Relaxed structures: Fm-3m RbF(100) on P21/c TaON(111)

6 cells of RbF(100) on 2 of TaON(111), with [011] along [10-1]; the film is strained by +1.6% and −2.5% in the plane and +0.4% along its normal. The learned potential PET-MAD placed the film on the substrate, for up to three pairs of terminations. DFT then relaxed up to 6 Å on each side of the interface, with the rest of the substrate held and the rest of the film rigid, and the same atoms of each slab alone.

The interface (42 F, 56 N, 56 O, 42 Rb and 56 Ta atoms), relaxed in r2SCAN+rVV10:
252
Lattice="4.0817 6.5724 0 -10.044 6.5724 0 0 0 51.2" pbc="T T F"
O -1.153 1.252 6.56
O -4.134 7.824 6.56
N -7.026 8.486 6.761
N 0.037 8.486 6.761
O -9.031 6.114 6.888
O -1.968 6.114 6.888
N -5.738 5.186 6.982
N 1.325 5.186 6.982
Ta -3.998 6.147 7.51
Ta 3.065 6.147 7.51
Ta -7.304 6.607 7.475
Ta -0.241 6.607 7.475
Ta -2.244 2.42 7.738
Ta 1.749 3.251 7.712
Ta -5.225 8.993 7.738
Ta -1.232 9.823 7.712
O -0.311 3.184 8.125
N -3.519 4.091 8.053
O -3.292 9.756 8.125
N -6.5 10.664 8.053
N -5.484 7.248 8.599
N 1.579 7.248 8.599
O -8.288 7.982 8.784
O -1.226 7.982 8.784
O -7.597 5.623 9.221
O -0.534 5.623 9.221
N -3.35 6.269 9.442
N 3.713 6.269 9.442
O -5.471 3.898 9.663
O 1.592 3.898 9.663
N -2.194 2.898 9.834
N -5.176 9.471 9.834
Ta -0.428 3.874 10.201
Ta -3.572 4.359 10.182
Ta -3.41 10.447 10.201
Ta -6.553 10.932 10.182
Ta -8.65 6.983 10.488
Ta -1.587 6.983 10.488
Ta -4.776 7.443 10.492
Ta 2.287 7.443 10.492
N -0.013 1.858 10.835
N -2.994 8.431 10.835
O -6.759 7.419 11.018
O 0.303 7.419 11.018
N -1.863 5.051 11.243
N -4.844 11.623 11.243
O -4.64 5.738 11.501
O 2.423 5.738 11.501
O -4.044 3.359 11.931
O -7.025 9.931 11.931
N 0.247 4.057 12.171
N -2.734 10.629 12.171
O -1.926 1.705 12.436
O -4.907 8.277 12.436
N -8.681 7.259 12.592
N -1.618 7.259 12.592
Ta -0.031 2.146 12.937
Ta -3.013 8.719 12.937
Ta -6.886 8.227 12.985
Ta 0.177 8.227 12.985
Ta -5.075 4.742 13.23
Ta 1.988 4.742 13.23
Ta -1.202 5.234 13.182
Ta -4.183 11.806 13.182
N -6.47 6.202 13.576
N 0.593 6.202 13.576
O -3.181 5.183 13.731
O -6.162 11.756 13.731
N 1.71 2.832 13.997
N -1.272 9.404 13.997
O -1.063 3.529 14.236
O -4.044 10.102 14.236
O -0.46 1.133 14.672
O -3.441 7.705 14.672
N -6.213 8.403 14.912
N 0.85 8.403 14.912
O -8.386 6.051 15.177
O -1.323 6.051 15.177
N -5.097 5.033 15.333
N 1.966 5.033 15.333
Ta -3.302 6.001 15.726
Ta -6.491 6.493 15.678
Ta 0.572 6.493 15.678
Ta -6.283 12.574 15.726
Ta -7.662 9.58 15.923
Ta -0.599 9.58 15.923
Ta -1.491 2.516 15.971
Ta -4.472 9.089 15.971
N -2.885 3.976 16.317
N -5.866 10.548 16.317
O 0.403 2.958 16.472
O -2.578 9.53 16.472
N -4.75 7.178 16.738
N 2.313 7.178 16.738
O -7.523 7.876 16.977
O -0.46 7.876 16.977
O -6.919 5.479 17.413
O 0.143 5.479 17.413
N -2.629 6.177 17.653
N -5.61 12.75 17.653
O -4.802 3.826 17.919
O 2.261 3.826 17.919
N -1.513 2.807 18.074
N -4.494 9.38 18.074
Ta -2.907 4.267 18.419
Ta -5.888 10.839 18.419
Ta 0.282 3.775 18.468
Ta -2.699 10.348 18.468
Ta -1.096 0.782 18.664
Ta -7.951 6.863 18.712
Ta -0.888 6.863 18.712
Ta -4.077 7.354 18.664
N 0.699 1.75 19.058
N -2.282 8.322 19.058
O -6.056 7.304 19.213
O 1.007 7.304 19.213
N -1.166 4.952 19.479
N -4.147 11.525 19.479
O -3.939 5.65 19.719
O 3.124 5.65 19.719
O -6.322 9.838 20.144
O -3.345 3.267 20.161
N 0.956 3.97 20.394
N -2.024 10.537 20.4
O -1.222 1.608 20.642
O -4.202 8.166 20.631
N -7.967 7.142 20.809
N -0.904 7.151 20.812
Ta 0.673 2.026 21.147
Ta -6.18 8.128 21.153
Ta 0.873 8.15 21.195
Ta -2.298 8.604 21.162
Ta 2.65 4.641 21.443
Ta -7.551 5.134 21.425
Ta -0.483 5.153 21.424
Ta -4.402 4.613 21.482
N -5.774 6.097 21.823
N 1.3 6.134 21.796
O -2.487 5.092 21.975
O -5.483 11.675 21.958
N -7.606 9.294 22.192
N -0.559 9.294 22.265
O -0.343 3.401 22.42
O -3.396 9.966 22.401
O 0.286 1.014 22.834
O -2.724 7.576 22.831
N -2.491 1.787 23.101
N -5.494 8.312 23.055
O -7.666 5.842 23.532
O -0.587 5.869 23.479
N -4.427 4.916 23.6
N 2.591 4.902 23.56
Ta -2.641 5.787 23.91
Ta -5.751 6.55 23.891
Ta 1.333 6.58 23.878
Ta -5.658 12.336 23.897
Ta -0.658 2.409 24.148
Ta -3.708 8.969 24.143
Ta -6.965 9.422 24.116
Ta -3.95 2.891 24.311
N -2.093 3.853 24.625
O -2.01 9.451 24.705
N -5.239 10.399 24.655
O 1.079 2.879 24.766
N -3.925 7.085 24.911
N 3.16 7.054 24.902
O 0.244 7.686 25.123
O -6.797 7.762 25.122
F -4.146 3.545 26.218
Rb -0.996 4.184 27.657
Rb -4.522 6.458 27.746
Rb -7.828 8.469 27.744
Rb -2.455 9.544 27.695
F 1.622 4.692 27.833
Rb 1.002 7.333 27.785
Rb -5.739 11.819 27.756
F -7.11 5.677 27.894
F -1.766 6.802 27.936
F -5.104 9.098 27.931
F -0.496 1.531 27.974
F -1.139 4.124 30.534
Rb -0.425 1.383 30.63
Rb 1.591 4.655 30.58
Rb -7.155 5.764 30.597
F -4.438 6.257 30.582
Rb -1.755 6.857 30.616
F 0.93 7.46 30.594
F -7.775 8.506 30.613
Rb -5.085 9.06 30.613
F -2.34 9.6 30.554
F -5.769 11.789 30.601
Rb -3.782 3.579 30.686
F -0.44 1.382 33.403
F -3.788 3.573 33.403
Rb -1.093 4.12 33.403
F 1.601 4.668 33.403
F -7.135 5.763 33.403
Rb -4.441 6.311 33.403
F -1.747 6.859 33.403
Rb 0.948 7.407 33.403
Rb -7.789 8.502 33.403
F -5.095 9.05 33.403
Rb -2.4 9.597 33.403
Rb -5.748 11.788 33.403
Rb -0.44 1.382 36.21
Rb -3.788 3.573 36.21
F -1.093 4.12 36.21
Rb 1.601 4.668 36.21
Rb -7.135 5.763 36.21
F -4.441 6.311 36.21
Rb -1.747 6.859 36.21
F 0.948 7.407 36.21
F -7.789 8.502 36.21
Rb -5.095 9.05 36.21
F -2.4 9.597 36.21
F -5.748 11.788 36.21
F -0.44 1.382 39.017
F -3.788 3.573 39.017
Rb -1.093 4.12 39.017
F 1.601 4.668 39.017
F -7.135 5.763 39.017
Rb -4.441 6.311 39.017
F -1.747 6.859 39.017
Rb 0.948 7.407 39.017
Rb -7.789 8.502 39.017
F -5.095 9.05 39.017
Rb -2.4 9.597 39.017
Rb -5.748 11.788 39.017
Rb -0.43 1.39 41.82
Rb -3.778 3.581 41.82
Rb 1.61 4.676 41.82
Rb -7.126 5.771 41.82
Rb -1.737 6.867 41.82
Rb -5.085 9.058 41.82
F -1.091 4.124 41.851
F -4.439 6.315 41.851
F 0.95 7.41 41.851
F -7.787 8.505 41.851
F -2.398 9.601 41.851
F -5.746 11.792 41.851
F -0.441 1.379 44.577
F -3.789 3.57 44.577
Rb -1.094 4.12 44.633
F 1.6 4.665 44.577
F -7.137 5.761 44.577
Rb -4.442 6.31 44.633
F -1.748 6.856 44.577
Rb 0.947 7.406 44.633
Rb -7.79 8.501 44.633
F -5.096 9.047 44.577
Rb -2.401 9.597 44.633
Rb -5.749 11.787 44.633

The strained slab of Fm-3m RbF(100) alone (42 F and 42 Rb atoms), relaxed in r2SCAN+rVV10:
84
Lattice="4.0817 6.5724 0 -10.044 6.5724 0 0 0 30.24" pbc="T T F"
Rb -1.088 4.111 6.695
Rb -4.436 6.301 6.695
Rb 0.953 7.397 6.695
Rb -7.784 8.492 6.695
Rb -2.395 9.588 6.695
Rb -5.743 11.778 6.695
F -0.435 1.372 6.752
F -3.783 3.563 6.752
F 1.606 4.658 6.752
F -7.131 5.754 6.752
F -1.742 6.849 6.752
F -5.09 9.04 6.752
Rb -0.433 1.372 9.514
Rb -3.781 3.563 9.514
F -1.088 4.112 9.484
Rb 1.608 4.659 9.514
Rb -7.129 5.754 9.514
F -4.436 6.302 9.484
Rb -1.74 6.849 9.514
F 0.953 7.398 9.484
F -7.784 8.493 9.484
Rb -5.088 9.04 9.514
F -2.395 9.589 9.484
F -5.743 11.779 9.484
F -0.432 1.372 12.315
F -3.781 3.563 12.315
Rb -1.086 4.11 12.315
F 1.608 4.658 12.315
F -7.128 5.753 12.315
Rb -4.434 6.301 12.315
F -1.74 6.849 12.315
Rb 0.955 7.397 12.315
Rb -7.782 8.492 12.315
F -5.088 9.04 12.315
Rb -2.393 9.587 12.315
Rb -5.741 11.778 12.315
Rb -0.432 1.372 15.122
Rb -3.781 3.563 15.122
F -1.086 4.11 15.122
Rb 1.608 4.658 15.122
Rb -7.128 5.753 15.122
F -4.434 6.301 15.122
Rb -1.74 6.849 15.122
F 0.955 7.397 15.122
F -7.782 8.492 15.122
Rb -5.088 9.04 15.122
F -2.393 9.587 15.122
F -5.741 11.778 15.122
F -0.432 1.372 17.928
F -3.781 3.563 17.928
Rb -1.086 4.11 17.928
F 1.608 4.658 17.928
F -7.128 5.753 17.928
Rb -4.434 6.301 17.928
F -1.74 6.849 17.928
Rb 0.955 7.397 17.928
Rb -7.782 8.492 17.928
F -5.088 9.04 17.928
Rb -2.393 9.587 17.928
Rb -5.741 11.778 17.928
Rb -0.423 1.38 20.732
Rb -3.771 3.571 20.732
Rb 1.617 4.666 20.732
Rb -7.119 5.762 20.732
Rb -1.73 6.857 20.732
Rb -5.079 9.048 20.732
F -1.084 4.114 20.763
F -4.432 6.305 20.763
F 0.957 7.4 20.763
F -7.78 8.496 20.763
F -2.391 9.591 20.763
F -5.739 11.782 20.763
F -0.434 1.369 23.489
F -3.782 3.56 23.489
Rb -1.087 4.11 23.545
F 1.607 4.656 23.489
F -7.13 5.751 23.489
Rb -4.435 6.301 23.545
F -1.741 6.846 23.489
Rb 0.954 7.396 23.545
Rb -7.783 8.491 23.545
F -5.089 9.037 23.489
Rb -2.394 9.587 23.545
Rb -5.742 11.777 23.545
